Relaxed structures: amorphous C63H22Si9N6 at 2.760 g/cm³

A learned potential made each cell by melting and quenching, and DFT then relaxed it at 0 K.

A cell of the glass, at a fixed density (C76H27N7Si11), relaxed in r2SCAN+rVV10:
121
Lattice="9.3234 0 0 0 9.3234 0 0 0 9.3234" pbc="T T T"
C 6.056 4.019 0.01
H 5.412 1.705 0.099
H 0.836 6.274 0.185
H 0.781 8.001 0.266
C 4.64 4.213 0.439
H 4.276 5.235 0.431
H 6.272 3.071 0.461
C 8.327 8.911 0.528
C 7.039 4.993 0.592
C 2.169 2.68 0.836
C 6.855 9.034 0.827
C 8.375 4.298 0.897
C 9.23 8.023 0.921
C 7.673 1.995 1.103
C 1.888 4.005 1.102
C 6.7 1.083 1.338
C 3.802 8.884 1.323
C 3.157 1.831 1.493
C 3.391 7.397 1.459
C 5.686 6.844 1.618
C 2.815 0.515 1.774
H 0.47 1.545 1.799
C 4.439 2.207 1.848
C 7.999 3.151 1.775
C 4.668 3.633 1.835
C 6.625 5.734 1.847
C 6.249 8.235 2.006
C 9.257 7.171 2.121
C 5.552 1.211 2.247
H 7.508 6.205 2.21
H 5.651 3.772 2.259
Si 9.307 5.304 2.258
C 4.364 6.556 2.308
Si 1.705 7.572 2.265
C 5.006 9.13 2.318
C 1.722 4.638 2.397
C 1.755 0.096 2.61
H 6.308 5.132 2.674
C 0.56 1.066 2.764
H 8.994 0.467 2.876
Si 3.633 4.657 2.965
C 7.671 3.424 3.135
C 7.288 8.35 3.134
C 8.501 7.571 3.287
H 2.211 6.698 3.483
C 6.212 1.329 3.631
C 8.239 4.639 3.618
N 0.575 2.082 3.774
Si 1.487 3.5 3.822
H 5.914 6.56 3.781
C 4.821 6.689 3.811
C 4.477 9.085 3.776
C 7.198 0.154 3.905
N 3.132 3.174 3.939
C 6.843 2.629 3.951
Si 2.692 9.094 4.237
C 5.031 0.993 4.501
C 4.297 5.461 4.473
C 4.721 7.908 4.591
H 0.609 1.683 4.7
C 9.106 7.301 4.66
H 0.725 9.201 4.787
H 5.077 4.837 4.924
C 7.861 5.108 4.887
Si 1.538 6.261 4.859
H 2.221 7.917 5.001
C 8.032 0.261 5.118
Si 3.638 2.16 5.121
H 8.322 1.293 5.243
N 1.178 4.564 5.153
C 6.648 2.978 5.289
C 9.268 8.69 5.323
N 2.468 0.944 5.393
C 8.25 6.36 5.414
C 3.372 5.849 5.56
C 7.117 4.232 5.719
H 7.341 0.061 5.942
C 5.391 0.874 5.89
C 4.634 7.947 5.962
C 6.033 2.096 6.247
H 2.399 0.589 6.339
Si 2.504 4.437 6.273
H 0.88 2.461 6.561
N 3.379 3.056 6.559
C 4.139 6.677 6.563
H 8.425 2.357 6.694
C 7.989 6.684 6.729
C 4.913 9.182 6.682
H 4.949 6.017 6.935
C 0.326 8.654 6.889
C 6.874 4.574 7.043
C 0.045 2.128 7.172
C 8.327 7.972 7.277
H 3.157 2.568 7.414
C 5.763 2.495 7.526
C 7.383 5.757 7.544
C 1.697 8.144 7.484
C 0.268 0.669 7.658
N 2.086 5.165 7.732
Si 2.776 6.725 7.781
C 6.179 3.745 7.914
C 7.499 8.816 7.933
C 4.964 0.081 8.181
C 2.351 9.105 8.32
C 5.01 1.582 8.431
H 7.43 2.275 8.423
C 1.526 0.894 8.451
C 8.43 0.454 8.634
H 3.988 1.93 8.555
C 0.065 2.658 8.622
C 6.219 8.663 8.693
N 9.052 4.021 8.922
C 7.132 6.068 8.906
C 3.729 8.802 9
C 8.184 1.85 9.069
C 1.418 2.099 9.109
H 3.975 3.684 9.094
Si 1.147 4.929 9.065
Si 5.552 7.007 9.14
C 3.697 7.243 9.243
H 7.793 6.858 9.25

A cell of the glass, at a fixed density (C73H25N7Si10), relaxed in r2SCAN+rVV10:
115
Lattice="9.1682 0 0 0 9.1682 0 0 0 9.1682" pbc="T T T"
C 6.463 2.653 0.118
C 3.974 4.646 0.271
C 6.778 5.394 0.302
C 7.668 1.677 0.383
C 9.136 2.189 0.409
C 7.988 6.158 0.364
C 5.179 1.776 0.481
H 9.144 3.27 0.525
C 0.903 8.277 0.648
C 3.695 2.463 0.759
C 6.762 3.982 0.916
C 1.134 6.838 0.988
H 6.706 8.117 1.126
C 1.805 0.122 1.202
H 1.929 4.398 1.24
C 3.365 7.319 1.196
C 3.283 8.824 1.16
H 7.779 3.852 1.251
H 5.461 7.02 1.323
C 9.055 6.114 1.381
C 4.162 4.638 1.655
H 6.217 3.985 1.843
C 5.226 1.11 1.866
N 7.312 8.376 1.893
Si 7.486 0.879 2.043
Si 0.887 1.573 1.98
C 2.198 6.865 2.024
C 4.596 6.999 1.968
C 3.981 3.249 2.068
C 1.278 4.231 2.07
C 0.161 4.946 2.198
C 4.14 0.193 2.275
H 4.97 2.984 2.413
C 4.429 5.644 2.498
H 2.353 5.932 2.536
Si 8.082 7.106 2.655
N 6.083 1.439 2.768
H 1.973 7.607 2.782
C 1.645 3.13 2.935
C 4.767 8.105 2.947
N 8.814 1.077 3.037
H 5.823 8.275 3.016
C 8.338 4.69 3.213
C 3.145 3.056 3.277
C 7.193 5.593 3.272
Si 3.289 1.252 3.642
N 0.044 7.714 3.79
C 4.602 5.374 3.936
C 8.571 3.649 4.008
C 6.125 5.059 3.954
C 0.78 3.141 4.152
Si 0.239 0.128 4.314
N 1.89 0.549 4.437
C 3.828 4.021 4.397
C 4.344 7.895 4.352
H 3.261 8.052 4.428
H 5.987 0.07 4.455
H 0.677 2.14 4.516
H 7.372 2.115 4.738
C 6.282 3.886 4.728
H 0.769 5.469 4.71
C 4.479 6.532 4.909
C 7.6 3.167 4.971
C 5.061 3.352 5.008
C 4.303 1.078 5.129
C 5.103 9.012 5.068
Si 0.263 6.721 5.183
C 1.423 3.737 5.342
C 2.743 4.164 5.452
C 5.068 2.169 5.738
H 7.142 6.034 5.678
N 7.809 6.783 5.742
Si 2.74 0.585 5.943
N 8.749 0.148 5.977
C 4.484 6.467 6.246
C 8.311 3.101 6.358
C 0.61 3.455 6.444
Si 7.359 8.303 6.365
C 5.509 8.748 6.453
C 1.429 7.183 6.567
H 8.233 2.061 6.67
H 2.545 1.747 6.785
C 3.154 4.417 6.752
C 5.814 2.003 6.88
H 5.212 4.711 6.911
H 7.268 4.855 7.024
C 2.257 8.345 6.971
C 4.296 5.271 7.077
C 4.791 7.637 7.137
C 5.558 0.717 7.403
C 7.532 3.861 7.38
H 0.43 5.511 7.371
Si 0.566 0.25 7.478
C 1.315 3.1 7.584
C 1.157 6.296 7.553
C 6.304 3.071 7.822
C 2.605 3.632 7.757
H 5.474 3.742 7.918
C 3.45 8.013 7.945
C 7.118 7.78 8.028
C 5.888 7.193 8.093
H 8.179 4.028 8.232
C 0.901 1.924 8.374
C 4.986 0.72 8.636
C 4.279 5.707 8.568
H 7.586 0.865 8.825
C 5.71 6.053 8.813
C 8.144 7.331 8.776
C 9.157 8.362 8.837
C 3.757 0 8.854
C 1.823 6.234 8.87
C 3.238 6.817 8.894
C 3.415 3.529 8.958
Si 2.471 1.284 9.148
H 1.874 5.176 9.074

A cell of the glass, at a fixed density (C73H25N7Si11), relaxed in r2SCAN+rVV10:
116
Lattice="9.2347 0 0 0 9.2347 0 0 0 9.2347" pbc="T T T"
C 2.729 4.926 0.047
H 7.316 1.424 0.122
H 0.4 3.149 0.295
C 8.645 3.611 0.309
H 2.178 6.924 0.34
C 8.906 7.71 0.289
C 2.595 2.551 0.407
C 8.837 5.163 0.545
N 5.88 4.825 0.639
C 3.028 6.277 0.572
C 5.15 7.585 0.584
C 7.479 7.751 0.67
N 5.371 2.061 0.891
C 2.61 3.858 0.955
C 1.538 0.433 1.078
C 2.473 1.419 1.309
H 5.328 1.205 1.423
H 7.992 0.917 1.546
Si 6.077 3.48 1.537
H 1.271 6.957 1.452
C 7.92 3.139 1.634
C 0.433 7.587 1.648
C 8.692 5.36 1.95
C 7.375 7.161 1.919
C 5.068 7.485 1.981
H 4.169 5.444 2.063
C 3.306 6.114 2.071
C 8.117 1.751 2.243
C 1.019 8.832 2.193
H 6.312 0.045 2.335
H 3.142 8.192 2.291
C 2.388 3.953 2.391
H 1.266 5.659 2.354
C 3.17 1.408 2.504
C 8.691 6.764 2.485
C 6.205 7.051 2.591
C 8.45 4.097 2.724
C 3.76 7.397 2.68
C 2.216 5.372 2.796
H 7.965 8.652 2.764
C 0.133 1.667 3.004
N 5.204 3.68 3.009
Si 0.879 3.215 3.233
C 6.142 0.505 3.292
Si 3.682 2.936 3.294
C 0.365 0.314 3.375
C 7.155 1.608 3.47
H 5.107 0.479 3.574
C 2.812 0.732 3.641
C 8.383 8.716 3.756
C 1.662 9.039 3.777
C 6.177 6.556 3.949
C 8.632 7.178 4.011
Si 5.514 4.855 4.165
C 7.241 0.298 4.291
Si 7.718 3.18 4.323
H 5.351 1.885 4.549
H 5.477 7.23 4.485
Si 1.731 5.436 4.59
C 7.47 6.502 4.621
Si 3.473 7.437 4.62
C 3.286 1.609 4.753
C 0.62 6.833 4.899
C 1.668 8.013 4.977
C 1.137 3.716 5.059
N 4.178 4.673 5.217
H 4.292 8.482 5.221
N 6.513 3.969 5.316
C 4.69 1.697 5.392
C 3.287 5.763 5.563
C 8.982 3.394 5.677
C 6.854 0.468 5.76
C 2.27 1.737 5.797
H 7.28 1.459 6.015
Si 7.692 5.433 5.987
C 5.424 0.632 6.139
C 2.076 3.114 6.056
Si 4.973 3.394 6.092
H 5.552 7.04 6.071
H 0.859 5.185 6.346
C 0.228 6.062 6.25
C 1.396 8.651 6.342
H 7.98 7.993 6.404
C 1.7 0.791 6.62
C 7.402 8.781 6.867
H 8.919 0.899 6.951
C 8.807 3.491 7.058
C 3.162 5.962 7.068
C 5.676 6.87 7.129
H 2.397 6.726 7.2
C 5.183 0.035 7.321
N 6.607 5.72 7.3
C 2.292 3.533 7.373
C 0.716 8.014 7.396
H 0.441 3.952 7.505
C 0.284 6.677 7.551
C 8.286 0.444 7.703
N 5.053 3.353 7.749
C 6.222 8.219 7.672
C 4.341 6.604 7.76
H 3.172 0.081 7.884
H 6.54 1.568 7.866
C 2.679 4.781 7.899
C 1.547 1.267 7.973
C 4.126 0.42 8.233
C 7.909 3.165 8.22
C 7.516 1.63 8.324
C 2.134 2.461 8.309
Si 6.33 4.409 8.364
C 0.076 8.781 8.508
Si 4.417 2.142 8.764
C 9.095 6.32 8.863
C 1.074 0.432 9.014
C 4.157 6.901 9.057
C 6.35 7.954 9.156
H 4.262 9.165 9.197

A cell of the glass, at a fixed density (C76H27N7Si11), relaxed in r2SCAN+rVV10:
121
Lattice="9.3234 0 0 0 9.3234 0 0 0 9.3234" pbc="T T T"
C 5.955 2.284 0.043
C 7.125 1.182 0.133
C 7.135 3.323 0.148
C 2.551 4.265 0.43
C 1.759 5.531 0.539
C 4.715 7.082 0.503
C 5.043 8.515 0.529
H 1.079 8.604 0.486
H 2.983 1.944 0.57
C 8.174 2.281 0.552
C 9.062 6.873 0.589
H 7.189 7.739 0.566
C 3.703 9.3 0.585
H 0.787 1.432 0.66
C 5.336 4.73 0.999
C 3.705 1.419 1.201
C 6.727 4.227 1.16
C 0.498 8.013 1.19
H 3.017 8.72 1.209
C 4.988 2.272 1.273
C 5.367 6.174 1.293
C 6.96 0.443 1.371
H 8.69 6.3 1.432
C 6.025 8.838 1.575
C 1.936 6.113 1.745
H 9.102 8.675 1.663
H 1.455 2.574 1.949
C 4.554 3.701 1.857
C 3.052 4.006 1.895
H 5.557 1.835 2.079
C 8.209 2.211 2.076
C 1.3 7.291 2.172
H 0.628 4.527 2.294
C 7.407 4.458 2.276
H 3.889 5.91 2.305
C 6.228 6.571 2.354
C 7.659 1.04 2.46
C 2.259 2.877 2.622
C 2.958 5.42 2.554
C 3.189 1.649 2.696
C 6.366 7.951 2.661
H 0.629 0.427 2.798
C 8.298 3.425 2.946
H 4.864 3.819 2.889
C 7.183 5.724 2.872
H 3.537 7.9 2.851
C 0.243 4.136 3.238
H 4.048 1.981 3.28
H 4.718 9.034 3.297
H 5.845 2.899 3.365
C 1.364 7.75 3.428
C 1.353 9.234 3.409
C 2.743 0.45 3.478
C 3.766 8.653 3.603
C 7.144 8.382 3.661
C 7.398 0.501 3.815
C 8.165 6.172 3.787
C 1.436 3.357 3.858
H 5.293 0.872 4
C 2.84 5.589 4.037
C 9.238 5.379 4.062
C 6.271 2.676 4.321
C 7.593 3.33 4.324
H 8.275 0.645 4.431
C 6.204 1.186 4.479
H 7.363 4.369 4.452
C 1.853 6.867 4.485
C 7.848 7.434 4.51
C 1.826 0.764 4.63
C 1.127 2.093 4.696
C 1.958 4.539 4.734
C 0.945 5.69 4.996
H 8.717 7.873 5.005
C 3.898 8.02 4.979
Si 4.197 6.178 5.12
N 5.723 5.427 5.207
H 6.13 0.821 5.503
C 0.059 2.034 5.525
C 8.287 2.981 5.629
Si 5.486 3.738 5.57
C 2.469 7.819 5.576
H 4.477 8.66 5.628
N 3.972 3.025 5.744
C 1.698 9.092 5.706
Si 6.855 6.611 5.804
Si 2.515 3.899 6.331
C 9.088 0.952 6.385
C 0.614 9.195 6.546
C 7.352 2.355 6.663
C 3.298 5.733 6.723
N 8.14 5.891 6.74
Si 8.608 4.229 6.924
C 2.52 7.042 6.879
C 7.866 1.174 7.073
Si 3.984 1.951 7.127
C 6.322 3.303 7.199
Si 0.67 6.303 7.15
N 6.07 7.305 7.157
N 0.936 4.307 7.298
N 4.22 0.292 7.478
N 2.445 2.485 7.502
C 0.184 8.235 7.544
C 4.061 5.654 7.895
Si 5.667 8.775 7.976
C 5.256 2.753 8.13
C 3.034 7.679 8.082
C 7.365 0.316 8.155
C 7.227 4.116 8.184
Si 7.02 6.092 8.157
H 2.26 0.393 8.285
H 0.992 8.092 8.27
C 8.288 8.47 8.268
H 0.15 1.454 8.404
C 3.165 9.136 8.446
Si 1.476 3.256 8.632
C 3.87 6.767 8.723
Si 4.336 4.23 8.864
H 9.24 5.039 9.108
C 0.562 5.936 9.083
C 7.899 7.39 9.172
C 0.232 2.077 9.292

A cell of the glass, at a fixed density (C72H25N7Si10), relaxed in r2SCAN+rVV10:
114
Lattice="9.1395 0 0 0 9.1395 0 0 0 9.1395" pbc="T T T"
C 6.462 7.621 0.01
N 8.758 0.329 0.144
C 3.665 2.521 0.074
C 3.691 4.057 0.074
H 8.437 4.945 0.144
C 4.191 6.919 0.172
H 2.715 4.439 0.342
H 5.929 0.923 0.518
C 5.076 7.895 0.583
N 2.228 0.741 0.761
H 3.314 6.734 0.787
H 4.358 4.396 0.855
C 7.355 6.696 0.857
H 5.839 5.144 1.004
Si 0.83 9.025 1.266
C 3.298 1.624 1.388
H 0.815 4.093 1.365
N 1.135 7.337 1.356
Si 7.573 2.834 1.495
H 7.477 4.279 1.453
H 7.952 7.268 1.548
C 6.403 5.852 1.589
H 6.205 2.329 1.68
C 5.018 8.799 1.726
H 7.103 8.812 1.804
C 4.258 0.754 2.136
C 2.672 2.567 2.344
H 5.236 3.736 2.317
C 0.855 4.379 2.425
H 8.232 5.663 2.475
C 6.291 8.674 2.515
C 3.159 3.9 2.645
C 0.942 6.831 2.67
C 2.219 4.809 2.822
C 6.043 6.191 2.823
C 0.089 5.582 2.853
C 0.158 0.171 3.015
C 1.642 2.155 3.118
C 4.545 4.102 3.073
C 8.348 2.486 3.158
C 0.562 3.196 3.354
C 4.858 5.544 3.43
C 6.577 7.472 3.444
C 1.43 0.764 3.467
C 8.193 1.059 3.473
C 2.268 6.103 3.512
C 4.308 0.92 3.645
H 7.339 4.305 3.622
C 0.214 7.894 3.599
Si 6.211 0.905 3.768
C 3.702 6.434 3.875
C 7.385 3.304 4.042
C 7.994 7.576 4.134
C 2.174 8.912 4.087
C 3.556 8.89 4.107
C 4.225 7.743 4.163
C 6.159 2.652 4.282
C 4.806 3.284 4.37
C 0.103 5.484 4.367
C 5.634 7.732 4.639
C 4.053 2.007 4.659
C 0.365 3.958 4.71
H 2.995 2.115 4.845
H 6.6 4.979 4.814
C 1.439 6.201 4.793
C 1.279 7.858 4.785
C 4.594 5.628 4.925
H 2.446 3.702 4.977
C 8.17 6.377 4.999
Si 7.937 0.017 5.298
C 8.282 3.294 5.331
C 6.145 8.985 5.263
C 4.512 4.309 5.458
C 6.853 5.786 5.457
C 1.588 3.912 5.598
C 5.561 6.559 5.602
C 8.494 1.878 5.942
H 8.643 6.735 5.911
C 4.671 1.645 6.026
C 1.731 5.371 6.057
H 3.663 8.328 6.321
C 5.413 0.394 6.411
C 7.814 3.977 6.547
Si 1.039 2.383 6.559
H 2.644 5.617 6.573
Si 1.16 8.542 6.618
C 7.369 5.258 6.67
C 4.352 3.962 6.783
H 0.913 5.578 6.756
N 8.613 8.481 6.779
N 1.968 0.934 6.898
C 4.567 2.563 7.016
C 5.178 7.037 7.033
C 4.524 8.427 6.97
C 7.556 1.827 7.197
C 7.212 3.185 7.437
C 6.478 0.789 7.511
C 7.351 5.987 7.796
C 4.158 4.777 7.95
C 6.345 6.913 7.913
N 1.677 7.582 7.903
H 4.166 8.743 7.939
C 4.406 6.146 8.076
H 6.559 3.551 8.213
H 2.637 7.714 8.203
Si 7.67 8.739 8.169
N 0.905 2.771 8.28
C 4.763 2.102 8.381
Si 2.206 1.64 8.479
C 5.756 1.285 8.672
Si 8.628 2 8.818
H 1.577 5.228 8.942
C 8.236 5.974 8.972
Si 0.917 6.514 8.995
